Relaxed structures: I4/mmm Sr2ZnN2(001) on Fd-3m Si(100)

5 cells of Sr2ZnN2(001) on 5 of Si(100), with [210] along [01-3]; the film is strained by +0.0% and +0.0% in the plane and +0.2% along its normal. The learned potential PET-MAD placed the film on the substrate, for up to three pairs of terminations. DFT then relaxed up to 6 Å on each side of the interface, with the rest of the substrate held and the rest of the film rigid, and the same atoms of each slab alone.

The interface (10 H, 40 N, 85 Si, 40 Sr and 20 Zn atoms), relaxed in r2SCAN+rVV10:
195
Lattice="3.8403 7.6806 0 -7.6806 3.8403 0 0 0 64" pbc="T T F"
H -1.918 1.659 7.595
H -5.758 5.5 7.595
H -1.918 5.5 7.595
H 1.923 5.5 7.595
H -1.918 9.34 7.595
H -5.766 3.691 8.745
H -1.926 3.691 8.745
H -5.766 7.531 8.745
H -1.926 7.531 8.745
H 1.915 7.531 8.745
Si -1.92 2.223 8.968
Si -5.761 6.063 8.968
Si -1.92 6.063 8.968
Si 1.92 6.063 8.968
Si -1.92 9.904 8.968
Si -0.001 1.895 10.259
Si -3.842 5.736 10.259
Si -0.001 5.736 10.259
Si -3.842 9.576 10.259
Si -0.001 9.576 10.259
Si -3.84 3.818 11.616
Si 0 3.818 11.616
Si -3.84 7.658 11.616
Si 0 7.658 11.616
Si -3.84 11.498 11.616
Si -5.761 3.842 12.972
Si -1.921 3.842 12.972
Si 1.92 3.842 12.972
Si -1.921 7.683 12.972
Si 1.92 7.683 12.972
Si -1.92 1.92 14.327
Si -5.76 5.76 14.327
Si -1.92 5.76 14.327
Si 1.92 5.76 14.327
Si -1.92 9.601 14.327
Si -3.84 1.92 15.684
Si 0 1.92 15.684
Si -3.84 5.76 15.684
Si 0 5.76 15.684
Si -3.84 9.601 15.684
Si 0 0 17.042
Si -3.84 3.84 17.042
Si 0 3.84 17.042
Si -3.84 7.681 17.042
Si 0 7.681 17.042
Si -5.76 3.84 18.4
Si -1.92 3.84 18.4
Si 1.92 3.84 18.4
Si -1.92 7.681 18.4
Si 1.92 7.681 18.4
Si -1.92 1.92 19.758
Si -5.76 5.76 19.758
Si -1.92 5.76 19.758
Si 1.92 5.76 19.758
Si -1.92 9.601 19.758
Si -3.84 1.92 21.115
Si 0 1.92 21.115
Si -3.84 5.76 21.115
Si 0 5.76 21.115
Si -3.84 9.601 21.115
Si 0 0 22.473
Si -3.84 3.84 22.473
Si 0 3.84 22.473
Si -3.84 7.681 22.473
Si 0 7.681 22.473
Si -5.76 3.84 23.831
Si -1.92 3.84 23.831
Si 1.92 3.84 23.831
Si -1.92 7.681 23.831
Si 1.92 7.681 23.831
Si -1.92 1.92 25.189
Si -5.76 5.76 25.189
Si -1.92 5.76 25.189
Si 1.92 5.76 25.189
Si -1.92 9.601 25.189
Si -0.014 1.989 26.531
Si -3.842 5.655 26.511
Si -3.843 9.685 26.528
Si -0.004 5.777 26.613
Si 0.019 9.54 26.564
Si -3.84 7.66 27.688
Si -0.039 0.117 27.918
Si -3.812 3.75 27.952
Si -0.06 3.849 27.98
Si 0.049 7.68 28.038
Si -5.698 7.575 29.12
Si -5.777 3.869 29.22
Si -2.015 7.7 29.187
Si -1.916 3.635 29.481
Si 1.968 7.885 29.482
Si 2.785 5.744 29.909
Si -2.847 5.686 29.977
Si -5.148 5.755 30.446
Si -2.659 9.617 30.376
Si -1.177 1.973 31.183
N -1.614 1.986 32.827
Sr -4.407 2.4 32.797
Sr -1.093 4.881 32.804
Sr 1.966 6.839 32.906
Sr -3.464 7.71 32.915
Sr -6.356 5.462 33.202
N -0.71 7.436 33.314
N 1.508 4.29 33.378
N -3.704 4.992 33.398
N -3.128 10.533 33.422
Zn -1.614 2.015 34.731
Zn -0.723 7.405 35.122
Zn 1.544 4.33 35.177
Zn -3.724 5.015 35.194
Zn -3.068 10.45 35.211
N -1.506 2 36.535
N 1.558 4.307 36.996
N -3.82 5.058 37.009
N -0.731 7.37 36.954
N -3.039 10.445 37.026
Sr -4.223 2.377 37.09
Sr -1.115 4.707 37.085
Sr -6.479 5.453 37.114
Sr 1.945 6.978 37.091
Sr -3.427 7.752 37.127
Sr -1.508 1.997 39.465
Sr 1.564 4.301 39.465
Sr -3.813 5.069 39.465
Sr -0.74 7.373 39.465
Sr -3.044 10.446 39.465
N -4.196 2.38 39.665
N -1.124 4.684 39.665
N -6.501 5.452 39.665
N 1.948 6.988 39.665
N -3.428 7.756 39.665
Zn -4.197 2.381 41.492
Zn -1.124 4.685 41.492
Zn -6.501 5.453 41.492
Zn 1.948 6.989 41.492
Zn -3.429 7.757 41.492
N -4.195 2.381 43.319
N -1.123 4.685 43.319
N -6.5 5.453 43.319
N 1.949 6.989 43.319
N -3.427 7.758 43.319
Sr -1.507 1.998 43.518
Sr 1.565 4.302 43.518
Sr -3.812 5.07 43.518
Sr -0.739 7.374 43.518
Sr -3.044 10.446 43.518
Sr -4.197 2.381 45.868
Sr -1.124 4.685 45.868
Sr -6.501 5.453 45.868
Sr 1.948 6.989 45.868
Sr -3.428 7.758 45.868
N -1.508 1.996 46.068
N 1.564 4.3 46.068
N -3.812 5.068 46.068
N -0.74 7.372 46.068
N -3.044 10.444 46.068
Zn -1.508 1.997 47.895
Zn 1.564 4.301 47.895
Zn -3.813 5.069 47.895
Zn -0.74 7.373 47.895
Zn -3.044 10.446 47.895
N -1.507 1.997 49.722
N 1.565 4.301 49.722
N -3.811 5.069 49.722
N -0.739 7.373 49.722
N -3.043 10.446 49.722
Sr -4.196 2.382 49.921
Sr -1.123 4.686 49.921
Sr -6.5 5.454 49.921
Sr 1.949 6.99 49.921
Sr -3.428 7.758 49.921
Sr -1.512 1.996 52.265
Sr 1.561 4.3 52.265
Sr -3.816 5.069 52.265
Sr -0.744 7.373 52.265
Sr -3.048 10.445 52.265
N -4.197 2.378 52.448
N -1.125 4.682 52.448
N -6.501 5.45 52.448
N 1.947 6.987 52.448
N -3.429 7.755 52.448
Zn -4.194 2.38 54.272
Zn -1.121 4.685 54.272
Zn -6.498 5.453 54.272
Zn 1.951 6.989 54.272
Zn -3.426 7.757 54.272
N -4.19 2.38 56.093
N -1.118 4.684 56.093
N -6.494 5.452 56.093
N 1.954 6.988 56.093
N -3.422 7.756 56.093
Sr -1.5 1.998 56.381
Sr 1.572 4.302 56.381
Sr -3.805 5.07 56.381
Sr -0.733 7.374 56.381
Sr -3.037 10.446 56.381

The strained slab of I4/mmm Sr2ZnN2(001) alone (40 N, 40 Sr and 20 Zn atoms), relaxed in r2SCAN+rVV10:
100
Lattice="3.8403 7.6806 0 -7.6806 3.8403 0 0 0 38.4" pbc="T T F"
Sr -4.21 2.38 7.559
Sr -1.137 4.684 7.559
Sr -6.514 5.452 7.559
Sr 1.935 6.988 7.559
Sr -3.442 7.756 7.559
N -1.525 1.994 7.789
N 1.547 4.299 7.789
N -3.829 5.067 7.789
N -0.757 7.371 7.789
N -3.061 10.444 7.789
Zn -1.523 1.995 9.613
Zn 1.55 4.3 9.613
Zn -3.827 5.067 9.613
Zn -0.754 7.372 9.613
Zn -3.059 10.444 9.613
N -1.521 1.995 11.434
N 1.551 4.299 11.434
N -3.825 5.067 11.434
N -0.753 7.372 11.434
N -3.057 10.444 11.434
Sr -4.21 2.38 11.637
Sr -1.137 4.684 11.638
Sr -6.513 5.452 11.638
Sr 1.935 6.988 11.638
Sr -3.441 7.756 11.638
Sr -1.521 1.996 13.971
Sr 1.552 4.301 13.971
Sr -3.825 5.069 13.971
Sr -0.753 7.373 13.971
Sr -3.057 10.445 13.971
N -4.209 2.379 14.17
N -1.137 4.683 14.17
N -6.513 5.451 14.17
N 1.936 6.987 14.17
N -3.441 7.755 14.17
Zn -4.209 2.38 15.997
Zn -1.137 4.684 15.997
Zn -6.513 5.453 15.997
Zn 1.936 6.989 15.997
Zn -3.441 7.757 15.997
N -4.208 2.381 17.825
N -1.136 4.685 17.825
N -6.512 5.453 17.825
N 1.937 6.989 17.825
N -3.44 7.757 17.825
Sr -1.52 1.997 18.023
Sr 1.552 4.301 18.023
Sr -3.824 5.069 18.023
Sr -0.752 7.373 18.023
Sr -3.056 10.446 18.023
Sr -4.209 2.381 20.374
Sr -1.137 4.685 20.374
Sr -6.513 5.453 20.374
Sr 1.936 6.989 20.374
Sr -3.441 7.757 20.374
N -1.521 1.995 20.573
N 1.552 4.299 20.573
N -3.825 5.067 20.573
N -0.753 7.372 20.573
N -3.057 10.444 20.573
Zn -1.521 1.996 22.401
Zn 1.552 4.301 22.401
Zn -3.825 5.069 22.401
Zn -0.753 7.373 22.401
Zn -3.057 10.445 22.401
N -1.52 1.996 24.228
N 1.553 4.301 24.228
N -3.824 5.069 24.228
N -0.751 7.373 24.228
N -3.056 10.445 24.228
Sr -4.208 2.381 24.426
Sr -1.136 4.685 24.426
Sr -6.512 5.453 24.426
Sr 1.936 6.989 24.426
Sr -3.44 7.758 24.426
Sr -1.524 1.996 26.771
Sr 1.548 4.3 26.771
Sr -3.828 5.068 26.771
Sr -0.756 7.372 26.771
Sr -3.06 10.444 26.771
N -4.21 2.377 26.954
N -1.137 4.682 26.954
N -6.514 5.45 26.954
N 1.935 6.986 26.954
N -3.442 7.754 26.954
Zn -4.206 2.38 28.778
Zn -1.134 4.684 28.778
Zn -6.51 5.452 28.778
Zn 1.938 6.988 28.778
Zn -3.438 7.756 28.778
N -4.202 2.379 30.598
N -1.13 4.684 30.598
N -6.507 5.452 30.598
N 1.942 6.988 30.598
N -3.434 7.756 30.598
Sr -1.513 1.997 30.887
Sr 1.559 4.301 30.887
Sr -3.817 5.069 30.887
Sr -0.745 7.373 30.887
Sr -3.049 10.446 30.887
